Relaxed structures: P4132 Mo3Al2C(100) on I4/mcm Fe2B(001)

1 cell of Mo3Al2C(100) on 2 of Fe2B(001), with [001] along [1-10]; the film is strained by +5.0% and +5.0% in the plane and −4.5% along its normal. The learned potential PET-MAD placed the film on the substrate, for up to three pairs of terminations. DFT then relaxed up to 6 Å on each side of the interface, with the rest of the substrate held and the rest of the film rigid, and the same atoms of each slab alone.

The strained slab of P4132 Mo3Al2C(100) alone (14 Al, 7 C and 21 Mo atoms), relaxed in r2SCAN+rVV10:
42
Lattice="5.0809 5.0809 0 -5.0809 5.0809 0 0 0 24" pbc="T T F"
Al 3.055 4.054 6.681
Mo -2.761 6.31 6.778
C -0.898 5.867 7.117
Al 0.65 9.156 7.307
Mo -0.777 1.388 7.45
Mo 1.075 5.951 7.697
Al 1.082 3.249 8.214
Mo -1.639 4.09 8.194
C 2.787 7.112 8.591
Mo -1.281 7.088 8.858
Al -3.908 5.867 9.12
Mo 3.292 4.929 9.267
Mo 1.337 8.012 9.772
Al 0.403 5.042 9.995
Mo -0.843 2.358 10.399
C -0.787 8.457 10.401
Al -2.044 5.07 10.703
Mo 2.103 2.947 10.897
Mo -4.894 4.933 11.481
Al 2.266 5.852 11.637
C 0.501 1.986 12.017
Mo -0.405 7.069 11.996
Al -2.776 3.223 12.363
Mo 0.108 4.142 12.516
Mo -2.928 6.115 13.062
Al 3.043 3.973 13.262
Mo -0.819 1.577 13.577
C -0.715 5.62 13.709
Al 0.418 9.089 13.989
Mo 1.382 6.353 14.213
Mo -1.831 4.008 14.724
Al 1.183 3.268 14.857
Mo -1.292 7.01 15.103
C 2.834 6.905 15.56
Al -3.995 5.848 15.735
Mo 3.494 4.857 15.79
Mo 1.042 8.147 16.311
Mo -0.758 2.705 16.539
Al 0.767 5.123 16.731
C -0.887 8.233 16.897
Mo 2.307 2.776 17.23
Al -1.968 5.128 17.211

The interface (14 Al, 24 B, 7 C, 48 Fe and 21 Mo atoms), relaxed in r2SCAN+rVV10:
114
Lattice="5.0809 5.0809 0 -5.0809 5.0809 0 0 0 38.4" pbc="T T F"
B 0 0 7.336
B 0 5.081 7.336
Fe 0.849 1.692 8.393
Fe -0.849 3.389 8.393
Fe -3.389 4.232 8.393
Fe 1.692 4.232 8.393
Fe -1.692 5.93 8.393
Fe 3.389 5.93 8.393
Fe 0.849 6.773 8.393
Fe -0.849 8.47 8.393
B 0 0 9.449
B -2.54 2.54 9.449
B 2.54 2.541 9.449
B 0 5.081 9.449
Fe -0.849 1.692 10.505
Fe 0.849 3.389 10.505
Fe -1.692 4.232 10.505
Fe 3.389 4.232 10.505
Fe -3.389 5.93 10.505
Fe 1.692 5.93 10.505
Fe -0.849 6.773 10.505
Fe 0.849 8.47 10.505
B 0 0 11.562
B -2.54 2.54 11.562
B 2.54 2.541 11.562
B 0 5.081 11.562
Fe 0.849 1.692 12.618
Fe -0.849 3.389 12.618
Fe -3.389 4.232 12.618
Fe 1.692 4.232 12.618
Fe -1.692 5.93 12.618
Fe 3.389 5.93 12.618
Fe 0.849 6.773 12.618
Fe -0.849 8.47 12.618
B 0 0 13.675
B -2.54 2.54 13.675
B 2.54 2.541 13.675
B 0 5.081 13.675
Fe -0.838 1.685 14.729
Fe 0.83 3.383 14.731
Fe -1.69 4.246 14.721
Fe 3.388 4.244 14.736
Fe -3.394 5.925 14.736
Fe 1.686 5.916 14.729
Fe -0.842 6.766 14.722
Fe 0.835 8.468 14.724
B -2.536 2.536 15.72
B 0.003 0.002 15.822
B 2.538 2.54 15.768
B -0.006 5.078 15.825
Fe -0.865 3.359 16.843
Fe -3.341 4.232 16.813
Fe 1.702 4.221 16.831
Fe -1.694 5.948 16.834
Fe 0.9 6.766 16.844
Fe -0.817 8.434 16.813
Fe 0.841 1.699 16.866
Fe 3.389 5.962 16.871
B -0.005 5.091 17.812
B -2.558 7.601 17.916
B -0.005 10.15 17.88
B -2.497 2.513 17.98
Fe 3.291 4.294 18.756
Fe 0.863 8.435 18.836
Fe 0.753 3.46 18.965
Fe -1.633 4.269 18.952
Fe -3.407 5.87 18.964
Fe -0.834 6.731 18.988
Fe -0.897 1.587 19.144
Fe 1.553 5.925 19.066
B 2.544 2.661 19.728
B 2.494 7.612 19.954
C -3.254 3.85 20.639
Mo -0.285 9.431 20.671
Al 0.804 1.913 20.947
Mo 1.992 4.42 21.17
Al -1.587 6.659 21.334
Mo -1.191 3.818 21.388
Mo 1.179 7.119 21.858
Al 3.743 6.241 22.174
C 0.479 5.053 22.443
Mo -3.593 4.947 22.648
Al -1.283 8.796 23.02
Mo 0.773 2.941 23.279
Mo -1.024 5.701 23.71
Al -1.991 2.985 23.847
Mo 1.83 5.408 24.22
C -3.181 6.334 24.198
Al 0.627 8.011 24.532
Mo -0.294 0.817 24.748
Mo -2.257 7.901 25.323
Al -0.19 3.746 25.561
Mo -2.835 4.964 25.861
C 3.152 4.962 25.881
Al -0.124 6.199 26.227
Mo 2.759 7.118 26.38
Mo -0.277 9.091 26.927
Al 0.614 1.868 27.127
Mo 1.832 4.553 27.442
C -3.144 3.515 27.573
Al -2.011 6.984 27.853
Mo -1.048 4.248 28.078
Mo 0.821 6.984 28.589
Al 3.835 6.245 28.721
Mo -3.721 4.905 28.968
C 0.405 4.8 29.424
Al 3.738 3.743 29.599
Mo 1.064 2.752 29.654
Mo -1.387 6.042 30.176
Mo 1.893 5.681 30.403
Al -1.662 3.018 30.596
C -3.316 6.128 30.761
Mo -0.123 0.671 31.095
Al 0.684 8.104 31.075

The interface (14 Al, 24 B, 7 C, 48 Fe and 21 Mo atoms), relaxed in r2SCAN+rVV10:
114
Lattice="5.0809 5.0809 0 -5.0809 5.0809 0 0 0 38.4" pbc="T T F"
B 0 0 7.41
B -2.54 2.54 7.41
B 2.54 2.54 7.41
B 0 5.081 7.41
Fe 0.849 1.692 8.467
Fe -0.849 3.389 8.467
Fe -3.389 4.232 8.467
Fe 1.692 4.232 8.467
Fe -1.692 5.93 8.467
Fe 3.389 5.93 8.467
Fe 0.849 6.773 8.467
Fe -0.849 8.47 8.467
B 0 0 9.523
B -2.54 2.54 9.523
B 2.54 2.541 9.523
B 0 5.081 9.523
Fe -0.849 1.692 10.579
Fe 0.849 3.389 10.579
Fe -1.692 4.232 10.579
Fe 3.389 4.232 10.579
Fe -3.389 5.93 10.579
Fe 1.692 5.93 10.579
Fe -0.849 6.773 10.579
Fe 0.849 8.47 10.579
B 0 0 11.636
B -2.54 2.54 11.636
B 2.54 2.541 11.636
B 0 5.081 11.636
Fe 0.849 1.692 12.692
Fe -0.849 3.389 12.692
Fe -3.389 4.232 12.692
Fe 1.692 4.232 12.692
Fe -1.692 5.93 12.692
Fe 3.389 5.93 12.692
Fe 0.849 6.773 12.692
Fe -0.849 8.47 12.692
B 0 0 13.749
B -2.54 2.54 13.749
B 2.54 2.541 13.749
B 0 5.081 13.749
Fe -0.819 1.688 14.806
Fe 0.856 3.402 14.82
Fe -1.674 4.237 14.814
Fe 3.397 4.232 14.806
Fe -3.383 5.92 14.795
Fe 1.698 5.907 14.819
Fe -0.835 6.766 14.805
Fe 0.84 8.46 14.8
B -2.518 2.526 15.799
B -2.537 7.623 15.818
B 0.018 5.083 15.923
B 0.007 10.149 15.894
Fe 0.913 1.679 16.938
Fe -0.806 3.323 16.915
Fe -3.328 4.199 16.862
Fe -1.7 5.95 16.913
Fe 3.364 5.912 16.909
Fe 0.892 6.807 16.935
Fe -0.883 8.438 16.942
Fe 1.703 4.183 16.999
B 0.037 10.093 17.793
B 0.007 5.086 17.908
B -2.459 2.508 18.11
B 2.52 2.523 18.094
Fe -1.698 4.336 18.833
Fe -0.723 1.388 18.97
Fe 1.606 5.961 19.023
Fe -0.82 6.819 18.969
Fe 0.977 8.647 19.005
Fe 3.473 4.154 19.167
Fe -3.419 5.924 19.178
Fe 0.839 3.457 19.267
C 0.345 1.996 20.63
Mo -1.843 2.631 20.569
Al -0.526 5.208 20.756
Mo 0.479 7.725 21.138
Al 2.142 5.05 21.203
Mo -2.639 7.284 21.328
Mo -0.219 0.326 21.815
Al -2.761 4.551 22.047
C -0.983 8.408 22.406
Mo 0.044 3.217 22.54
Al 2.358 7.114 22.966
Mo -0.697 6.24 23.157
Mo 2.584 3.986 23.621
Al -3.445 6.319 23.767
C 0.442 4.601 24.104
Mo 0.369 8.755 24.152
Al -0.823 1.203 24.443
Mo -1.735 4.203 24.682
Mo 1.371 6.165 25.242
Al -1.621 7.095 25.466
Mo 0.796 3.235 25.775
C 1.702 8.314 25.795
Al 3.506 4.47 26.141
Mo -3.772 5.389 26.294
Mo -1.727 2.281 26.84
Al -0.837 5.221 27.04
Mo 0.382 7.905 27.355
C 0.486 1.787 27.487
Al 1.62 5.256 27.767
Mo -2.498 7.601 27.991
Mo 4.452 5.255 28.503
Al -2.696 4.516 28.635
Mo -0.091 3.177 28.881
C -1.046 8.152 29.338
Al 2.288 7.095 29.512
Mo -0.386 6.104 29.568
Mo 2.244 4.314 30.089
Mo 0.443 9.033 30.317
Al -3.112 6.37 30.509
C 0.314 4.399 30.675
Al -0.767 1.295 30.989
Mo -1.573 4.023 31.008
